Crystal record: Rb2SCl4I2 (I4/mmm)

This crystal was modelled from Cs2TeCl4I2 (I4/m; itself a constructed crystal) by replacing Cs by Rb, then replacing Te by S.

Structure relaxed by r2SCAN in our DFT code. Also run on that structure: the hybrid HSE06 (VASP). Relaxed separately: PBEsol (our DFT code) and r2SCAN+D4 (our DFT code).

Computing times, on virtual CPUs of a shared AMD EPYC server
Method | k-points | One run
r2SCAN (our DFT code) | 5×5×5 | 45 s on 1 CPU
PBEsol (our DFT code) | 5×5×5 | 25 s on 1 CPU
r2SCAN+D4 (our DFT code) | 5×5×5 | 26 s on 1 CPU
TASK (VASP) | 5×5×5 | not given
HSE06 (VASP) | 3×3×3 | not given
One run is the wall time to compute the 9-atom cell from scratch, at fixed geometry with those k-points, plus any analysis of its bands, orbitals and charges, which differs between methods.

The cell's proportions changed by 28% as it relaxed. Spin-orbit coupling is left out of the properties listed below, though the crystal holds I. The formation energy's elemental references include the I2 molecule and the S8 molecule.

data_Rb2SCl4I2
_symmetry_space_group_name_H-M 'I4/mmm'
_symmetry_Int_Tables_number 139
_cell_length_a 8.085
_cell_length_b 8.085
_cell_length_c 8.859
_cell_angle_alpha 90
_cell_angle_beta 90
_cell_angle_gamma 90
loop_
_atom_site_label
_atom_site_fract_x
_atom_site_fract_y
_atom_site_fract_z
Cl1 0.2043 0.2043 0
S1 0 0 0
I1 0 0 0.3405
Rb1 0 0.5 0.25

S has 4 Cl at 2.34 and 2 I at 3.02 Å.

Property | r2SCAN | HSE06 | PBEsol | r2SCAN+D4
Band gap (eV) | 1.20 | 1.79 | 0.80 | 1.17
Formation energy (eV/atom) | −1.094 | n/a | −1.032 | −1.155
Volume per atom (Å³) | 32.17 | n/a | 30.39 | 31.50
Bulk modulus (GPa) | n/a | n/a | 17 | n/a
Harmonic-mean hole mass (m_e) | 0.25 | n/a | 0.16 | 0.23
Shear modulus (GPa) | n/a | n/a | 8 | n/a
Highest TO phonon at Γ (cm⁻¹) | 276 | n/a | 298 | 280

In r2SCAN the gap is direct; the valence edge is mainly S p, I p and Cl p; the conduction edge is mainly I p.

At 0 K, r2SCAN finds no imaginary vibration at the zone centre.